Relaxed point defects in CaAsBO5 (P21/c)

Each is one defect in a periodic cell, named by the atoms that it adds and removes. Nearby atoms may have rearranged, and its site needn't be the most stable one. Unless it was free, the lattice is the bulk crystal's, which may come from another functional.

One O vacancy (As16B16Ca16O79), relaxed in r2SCAN:
127
Lattice="-0.2493 7.4926 9.7851 0.4987 0 -19.5701 -9.6775 -14.9852 -9.6054" pbc="T T T"
O -7.957 -11.878 -26.228
O -7.653 -9.618 -23.781
O -7.749 -11.834 -22.914
B -7.047 -10.511 -22.706
O -7.859 -10.022 -21.422
B -6.732 -6.72 -21.003
O -6.069 -8.088 -20.891
As -6.779 -9.467 -20.194
O -6.12 -5.894 -19.959
O -8.29 -11.872 -19.155
O -3.304 -4.389 -19.244
O -7.799 -9.025 -18.905
O -7.817 -6.817 -17.971
B -7.162 -8.122 -17.84
O -0.868 -0.721 -17.764
O -5.826 -8.256 -17.666
Ca -4.478 -2.926 -17.701
Ca -9.429 -10.375 -17.616
O -6.064 -4.892 -17.481
O -3.02 -1.174 -16.616
O -8.007 -8.676 -16.515
Ca 0.388 0.834 -16.5
Ca -4.644 -6.623 -16.432
O -3.237 -4.473 -16.419
O -8.212 -11.971 -16.33
B -6.847 -4.407 -16.274
O -6.145 -3.078 -15.978
As -1.932 -1.716 -15.397
As -6.906 -9.202 -15.314
O -6.293 -5.311 -15.145
O -5.75 -8.126 -14.851
O -0.778 -0.64 -14.935
O -8.434 -6.79 -14.268
O -3.447 0.676 -14.342
O -2.93 -2.134 -14.075
O -7.887 -9.609 -13.968
As -2.296 1.753 -13.877
As -7.269 -5.719 -13.818
O -3.037 -4.355 -13.217
O -7.983 -11.839 -13.145
B -2.326 -3.035 -13.013
B -7.281 -10.525 -12.926
O -5.952 -2.983 -12.776
Ca -4.601 -0.804 -12.79
Ca -9.547 -8.29 -12.736
O -1.203 1.207 -12.661
O -6.189 -6.268 -12.588
O -3.102 -2.55 -11.709
O -8.113 -10.065 -11.598
Ca 0.245 2.947 -11.581
Ca -4.725 -4.548 -11.487
O -3.343 0.731 -11.509
O -8.34 -6.724 -11.437
B -2.001 0.707 -11.37
B -6.997 -6.752 -11.3
O -1.284 -0.623 -11.174
O -6.301 -8.091 -11.099
As -1.998 -2.013 -10.499
As -7.013 -9.47 -10.413
O -1.392 1.597 -10.298
O -6.383 -5.871 -10.225
O -5.874 -3.054 -9.95
O -0.905 4.431 -10.036
O -3.563 -4.374 -9.463
O -3.005 -1.603 -9.183
O -8.024 -9.112 -9.079
As -2.408 2.02 -8.994
As -7.391 -5.462 -8.909
O -8.127 -6.856 -8.258
O -3.14 0.632 -8.329
B -2.44 -0.684 -8.108
B -7.417 -8.171 -8.021
O -6.074 -8.198 -7.891
Ca -4.739 -2.886 -7.917
O -1.094 -0.711 -7.941
O -1.329 2.565 -7.768
O -6.305 -4.923 -7.687
O -3.263 -1.172 -6.833
O -8.217 -8.638 -6.728
Ca 0.137 0.879 -6.664
Ca -4.84 -6.64 -6.592
O -3.495 -4.472 -6.635
B -2.145 3.064 -6.487
B -7.118 -4.431 -6.392
O -1.452 4.395 -6.291
O -6.426 -3.106 -6.184
As -2.202 -1.704 -5.586
As -7.127 -9.202 -5.51
O -1.536 2.181 -5.404
O -6.503 -5.327 -5.331
O -1.039 -0.636 -5.125
O -5.986 -8.116 -5.042
O -3.713 0.678 -4.586
O -8.658 -6.81 -4.452
O -3.216 -2.14 -4.291
As -2.564 1.753 -4.113
As -7.488 -5.743 -4.002
O -3.277 -4.361 -3.406
B -2.592 -3.027 -3.211
O -1.227 4.479 -3.088
O -6.194 -2.987 -2.968
Ca -4.859 -0.807 -3.036
Ca -9.801 -8.29 -2.921
O -1.472 1.219 -2.885
O -6.402 -6.256 -2.785
O -3.398 -2.529 -1.933
Ca -0.021 2.922 -1.878
Ca -4.983 -4.584 -1.671
O -3.619 0.767 -1.739
O -8.582 -6.65 -1.623
B -2.277 0.725 -1.593
O -1.579 -0.6 -1.39
As -2.308 -1.986 -0.715
O -1.656 1.625 -0.519
O -6.131 -3.072 -0.157
O -1.064 4.418 -0.245
O -3.323 -1.566 0.59
As -7.785 -5.316 0.829
As -2.669 2.038 0.796
O -3.4 0.654 1.467
B -2.709 -0.681 1.663
Ca -0.078 4.721 1.875
O -1.579 2.589 2.013
B -2.405 3.065 3.314
O -1.719 4.4 3.53
O -1.791 2.174 4.377
O -1.497 4.517 6.709
